Relaxed structures from a DFT study of a layer of atomic F on the Pt(111) surface; 10.6 F atoms/nm²

They can include metastable forms, forms that only their symmetry keeps from distorting, and reference structures, such as a clean host or a free molecule. Many lattices were held, and may come from another functional. Learned potentials proposed many of the starting structures, and made any amorphous part.

A slab (5 F and 42 Pt atoms), relaxed in rev-vdW-DF2 with the first 14 atoms held:
47
Lattice="7.3901 0 0 -3.695 6.4 0 0 0 24.9" pbc="T T F"
Pt 4.223 0.61 5.5
Pt -0.528 1.524 5.5
Pt 2.111 2.438 5.5
Pt 4.751 3.352 5.5
Pt 0 4.267 5.5
Pt 2.639 5.181 5.5
Pt -2.112 6.095 5.5
Pt 5.807 0.305 7.781
Pt 1.056 1.219 7.781
Pt 3.695 2.133 7.781
Pt -1.056 3.048 7.781
Pt 1.584 3.962 7.781
Pt 4.223 4.876 7.781
Pt -0.528 5.79 7.781
Pt 5.275 1.822 10.05
Pt 7.388 0 10.054
Pt 2.639 0.911 10.054
Pt 0.53 2.743 10.054
Pt 3.165 3.662 10.05
Pt -1.578 4.57 10.05
Pt 1.055 5.484 10.078
Pt -0.529 1.504 12.328
Pt 2.099 2.443 12.328
Pt 4.749 3.35 12.293
Pt -2.096 6.099 12.328
Pt 4.221 0.595 12.36
Pt 0.01 4.265 12.358
Pt 2.631 5.188 12.359
Pt 1.057 1.213 14.637
Pt 3.692 2.131 14.555
Pt -1.058 3.036 14.553
Pt 4.227 4.873 14.554
Pt 5.807 0.305 14.679
Pt 1.585 3.953 14.669
Pt -0.532 5.781 14.674
Pt 5.293 1.777 16.838
Pt 3.122 3.658 16.833
Pt -1.551 4.596 16.834
Pt 2.65 0.937 16.898
Pt 0.496 2.726 16.895
Pt -3.672 6.364 16.899
Pt 1.057 5.478 16.966
F 4.777 3.327 18.396
F 2.789 1.16 18.821
F 0.246 2.725 18.82
F -3.535 6.127 18.821
F 1.059 5.465 18.898

A slab (5 F and 42 Pt atoms), relaxed in rev-vdW-DF2 with the first 14 atoms held:
47
Lattice="7.3901 0 0 -3.695 6.4 0 0 0 24.9" pbc="T T F"
Pt 4.223 0.61 5.5
Pt -0.528 1.524 5.5
Pt 2.111 2.438 5.5
Pt 4.751 3.352 5.5
Pt 0 4.267 5.5
Pt 2.639 5.181 5.5
Pt -2.112 6.095 5.5
Pt 5.807 0.305 7.781
Pt 1.056 1.219 7.781
Pt 3.695 2.133 7.781
Pt -1.056 3.048 7.781
Pt 1.584 3.962 7.781
Pt 4.223 4.876 7.781
Pt -0.528 5.79 7.781
Pt 5.281 1.815 10.048
Pt 2.645 0.903 10.055
Pt 0.537 2.735 10.055
Pt 3.17 3.655 10.053
Pt -1.572 4.561 10.051
Pt 1.061 5.476 10.078
Pt 3.699 6.392 10.05
Pt -0.519 1.488 12.323
Pt 2.106 2.426 12.332
Pt 4.762 3.33 12.294
Pt -2.086 6.082 12.328
Pt 4.228 0.579 12.355
Pt 0.021 4.251 12.362
Pt 2.642 5.164 12.355
Pt 5.816 0.277 14.648
Pt 1.062 1.197 14.636
Pt 3.699 2.113 14.554
Pt -1.045 3.021 14.556
Pt 4.238 4.854 14.553
Pt 1.601 3.934 14.683
Pt -0.527 5.764 14.683
Pt 5.292 1.777 16.821
Pt 3.131 3.669 16.844
Pt -1.56 4.603 16.846
Pt 2.654 0.95 16.9
Pt 0.493 2.736 16.902
Pt -3.676 6.382 16.887
Pt 1.052 5.481 16.962
F 4.692 3.523 18.416
F 2.797 1.182 18.822
F 0.199 2.737 18.821
F -3.583 6.208 18.816
F 1.063 5.49 18.894

A slab (5 F and 42 Pt atoms), relaxed in rev-vdW-DF2 with the first 14 atoms held:
47
Lattice="7.3901 0 0 -3.695 6.4 0 0 0 24.9" pbc="T T F"
Pt 4.223 0.61 5.5
Pt -0.528 1.524 5.5
Pt 2.111 2.438 5.5
Pt 4.751 3.352 5.5
Pt 0 4.267 5.5
Pt 2.639 5.181 5.5
Pt -2.112 6.095 5.5
Pt 5.807 0.305 7.781
Pt 1.056 1.219 7.781
Pt 3.695 2.133 7.781
Pt -1.056 3.048 7.781
Pt 1.584 3.962 7.781
Pt 4.223 4.876 7.781
Pt -0.528 5.79 7.781
Pt 3.177 3.664 10.039
Pt 0.009 0.014 10.051
Pt 2.652 0.922 10.056
Pt 5.29 1.835 10.068
Pt 0.536 2.749 10.057
Pt -1.567 4.582 10.054
Pt 1.065 5.499 10.066
Pt 2.13 2.458 12.321
Pt 4.771 3.364 12.314
Pt 0.008 4.281 12.346
Pt 2.651 5.206 12.314
Pt -2.084 6.125 12.322
Pt 4.255 0.617 12.37
Pt -0.512 1.544 12.369
Pt 4.223 4.881 14.528
Pt 1.069 1.233 14.622
Pt 3.71 2.127 14.591
Pt 1.57 3.976 14.592
Pt -0.519 5.8 14.642
Pt 5.837 0.317 14.697
Pt -1.055 3.07 14.657
Pt 3.087 3.582 16.808
Pt 2.591 0.87 16.867
Pt 5.23 1.759 16.944
Pt 0.461 2.662 16.913
Pt -1.676 4.462 16.872
Pt 0.982 5.415 16.923
Pt 3.603 6.276 16.894
F -2.801 5.328 18.542
F 2.62 0.938 18.798
F 0.51 2.655 18.846
F 5.121 2.082 18.854
F 1.141 5.394 18.855

A slab (5 F and 42 Pt atoms), relaxed in rev-vdW-DF2 with the first 14 atoms held:
47
Lattice="7.3901 0 0 -3.695 6.4 0 0 0 24.9" pbc="T T F"
Pt 4.223 0.61 5.5
Pt -0.528 1.524 5.5
Pt 2.111 2.438 5.5
Pt 4.751 3.352 5.5
Pt 0 4.267 5.5
Pt 2.639 5.181 5.5
Pt -2.112 6.095 5.5
Pt 5.807 0.305 7.781
Pt 1.056 1.219 7.781
Pt 3.695 2.133 7.781
Pt -1.056 3.048 7.781
Pt 1.584 3.962 7.781
Pt 4.223 4.876 7.781
Pt -0.528 5.79 7.781
Pt 2.649 0.907 10.049
Pt -1.581 4.563 10.048
Pt 0.005 0 10.055
Pt 5.284 1.818 10.068
Pt 0.527 2.737 10.054
Pt 3.176 3.648 10.054
Pt 1.066 5.484 10.06
Pt 2.119 2.442 12.328
Pt 4.768 3.341 12.333
Pt 0.026 4.259 12.331
Pt 2.637 5.166 12.334
Pt -2.088 6.09 12.308
Pt 4.238 0.613 12.357
Pt -0.511 1.506 12.353
Pt 4.224 4.899 14.538
Pt 1.094 1.237 14.589
Pt 3.753 2.143 14.649
Pt -1.081 3.027 14.611
Pt -0.494 5.807 14.577
Pt 5.825 0.349 14.659
Pt 1.583 3.961 14.684
Pt -0.002 0.034 16.802
Pt 2.6 1.069 16.848
Pt 3.151 3.737 16.825
Pt -1.539 4.668 16.765
Pt 0.395 2.801 16.867
Pt 1.045 5.598 16.877
F -0.847 2.318 18.705
F -3.393 6.265 18.735
Pt 4.664 1.639 18.829
F 4.155 3.553 18.769
F 1.309 6.077 18.975
F 2.77 1.101 19.053

A slab (5 F and 42 Pt atoms), relaxed in rev-vdW-DF2 with the first 14 atoms held:
47
Lattice="7.3901 0 0 -3.695 6.4 0 0 0 24.9" pbc="T T F"
Pt 4.223 0.61 5.5
Pt -0.528 1.524 5.5
Pt 2.111 2.438 5.5
Pt 4.751 3.352 5.5
Pt 0 4.267 5.5
Pt 2.639 5.181 5.5
Pt -2.112 6.095 5.5
Pt 5.807 0.305 7.781
Pt 1.056 1.219 7.781
Pt 3.695 2.133 7.781
Pt -1.056 3.048 7.781
Pt 1.584 3.962 7.781
Pt 4.223 4.876 7.781
Pt -0.528 5.79 7.781
Pt 3.163 3.654 10.048
Pt -1.582 4.564 10.049
Pt 0.001 0.006 10.057
Pt 2.639 0.916 10.058
Pt 5.285 1.818 10.054
Pt 0.529 2.741 10.058
Pt 1.046 5.482 10.06
Pt 4.239 0.616 12.336
Pt 2.102 2.433 12.346
Pt 4.747 3.355 12.308
Pt 0.009 4.258 12.345
Pt 2.641 5.181 12.321
Pt -2.103 6.09 12.322
Pt -0.521 1.512 12.366
Pt 3.733 2.147 14.587
Pt -0.995 3.035 14.61
Pt 1.579 3.929 14.647
Pt 4.234 4.913 14.579
Pt -0.51 5.815 14.579
Pt 5.806 0.274 14.653
Pt 1.074 1.25 14.683
Pt 3.226 3.671 16.829
Pt -1.578 4.62 16.754
Pt 0.022 0.034 16.892
Pt 2.726 0.893 16.851
Pt 5.348 1.887 16.864
Pt 1.147 5.505 16.894
F 0.995 2.684 17.604
Pt -0.644 3.178 18.593
F -0.031 0.257 18.84
F 2.856 1.015 18.792
F 0.81 4.946 18.854
F 5.224 3.571 19.692

A slab (5 F and 42 Pt atoms), relaxed in rev-vdW-DF2 with the first 14 atoms held:
47
Lattice="7.3901 0 0 -3.695 6.4 0 0 0 24.9" pbc="T T F"
Pt 4.223 0.61 5.5
Pt -0.528 1.524 5.5
Pt 2.111 2.438 5.5
Pt 4.751 3.352 5.5
Pt 0 4.267 5.5
Pt 2.639 5.181 5.5
Pt -2.112 6.095 5.5
Pt 5.807 0.305 7.781
Pt 1.056 1.219 7.781
Pt 3.695 2.133 7.781
Pt -1.056 3.048 7.781
Pt 1.584 3.962 7.781
Pt 4.223 4.876 7.781
Pt -0.528 5.79 7.781
Pt 0.542 2.745 10.046
Pt 0.001 0.001 10.052
Pt 2.65 0.926 10.057
Pt 5.284 1.843 10.058
Pt 3.17 3.667 10.06
Pt -1.582 4.577 10.058
Pt 1.066 5.49 10.059
Pt 4.232 0.612 12.339
Pt -0.524 1.54 12.31
Pt 2.122 2.462 12.335
Pt 0.003 4.284 12.326
Pt -2.083 6.098 12.323
Pt 4.752 3.365 12.353
Pt 2.651 5.211 12.361
Pt 1.057 1.201 14.537
Pt 5.774 0.358 14.632
Pt 3.655 2.181 14.636
Pt -1.04 3.052 14.594
Pt 1.617 3.952 14.633
Pt 4.178 4.857 14.62
Pt -0.496 5.774 14.673
Pt 2.597 0.765 16.815
Pt 0.349 2.717 16.806
Pt -1.739 4.471 16.823
Pt 3.654 6.396 16.799
Pt 5.114 1.72 16.88
Pt 1.043 5.338 16.898
F 1.779 2.051 18.255
F 2.117 4.524 18.639
F 4.38 2.418 18.859
Pt 4.114 4.395 18.971
F -3.49 6.356 19.057
F -1.407 4.417 19.509

A slab (5 F and 42 Pt atoms), relaxed in rev-vdW-DF2 with the first 14 atoms held:
47
Lattice="7.3901 0 0 -3.695 6.4 0 0 0 24.9" pbc="T T F"
Pt 4.223 0.61 5.5
Pt -0.528 1.524 5.5
Pt 2.111 2.438 5.5
Pt 4.751 3.352 5.5
Pt 0 4.267 5.5
Pt 2.639 5.181 5.5
Pt -2.112 6.095 5.5
Pt 5.807 0.305 7.781
Pt 1.056 1.219 7.781
Pt 3.695 2.133 7.781
Pt -1.056 3.048 7.781
Pt 1.584 3.962 7.781
Pt 4.223 4.876 7.781
Pt -0.528 5.79 7.781
Pt 0.533 2.731 10.046
Pt -1.589 4.572 10.046
Pt 3.68 6.393 10.04
Pt 2.643 0.901 10.078
Pt 5.277 1.826 10.053
Pt 3.158 3.641 10.059
Pt 1.043 5.48 10.078
Pt -0.535 1.472 12.314
Pt 4.739 3.326 12.31
Pt 2.6 5.161 12.325
Pt -2.091 6.08 12.34
Pt 4.193 0.562 12.398
Pt 2.094 2.425 12.358
Pt -0.026 4.26 12.352
Pt -1.072 3.006 14.511
Pt 4.196 4.885 14.491
Pt 5.749 0.255 14.631
Pt 1.106 1.224 14.591
Pt 3.687 2.06 14.609
Pt 1.548 3.96 14.655
F -0.644 5.627 14.907
Pt -1.427 4.748 16.692
Pt 0.111 0.058 16.792
Pt 5.337 1.879 16.827
Pt 3.234 3.738 16.842
Pt 2.699 1.07 16.947
Pt 0.559 2.834 16.881
Pt 1.238 5.567 16.973
Pt 4.986 3.592 18.684
F 0.223 2.726 18.832
F 2.533 0.832 18.881
F 1.121 5.529 18.918
F 4.996 3.914 20.55

A slab (5 F and 42 Pt atoms), relaxed in rev-vdW-DF2 with the first 14 atoms held:
47
Lattice="7.3901 0 0 -3.695 6.4 0 0 0 24.9" pbc="T T F"
Pt 4.223 0.61 5.5
Pt -0.528 1.524 5.5
Pt 2.111 2.438 5.5
Pt 4.751 3.352 5.5
Pt 0 4.267 5.5
Pt 2.639 5.181 5.5
Pt -2.112 6.095 5.5
Pt 5.807 0.305 7.781
Pt 1.056 1.219 7.781
Pt 3.695 2.133 7.781
Pt -1.056 3.048 7.781
Pt 1.584 3.962 7.781
Pt 4.223 4.876 7.781
Pt -0.528 5.79 7.781
Pt 3.17 3.65 10.041
Pt -1.581 4.57 10.049
Pt 3.69 6.396 10.05
Pt 2.666 0.906 10.07
Pt 5.266 1.793 10.071
Pt 0.525 2.742 10.052
Pt 1.044 5.502 10.084
Pt -0.549 1.475 12.291
Pt 2.145 2.443 12.279
Pt 4.761 3.309 12.269
Pt -0.007 4.291 12.303
Pt 2.604 5.178 12.315
Pt -2.093 6.121 12.291
F 4.241 0.529 12.519
Pt 1.068 1.246 14.524
Pt 3.705 2.139 14.5
Pt -1.06 3.047 14.491
Pt 4.225 4.886 14.524
Pt 5.832 0.31 14.626
Pt 1.586 3.989 14.591
Pt -0.524 5.809 14.556
Pt 2.656 0.979 16.793
Pt 5.294 1.854 16.798
Pt 0.557 2.775 16.825
Pt 3.141 3.706 16.832
Pt -1.537 4.641 16.782
Pt -0.003 0.044 16.87
Pt 1.045 5.555 16.903
F 0.392 0.019 18.798
F 0.934 5.655 18.863
F 0.062 2.901 18.996
Pt -1.883 3.267 18.961
F 3.545 3.565 18.998
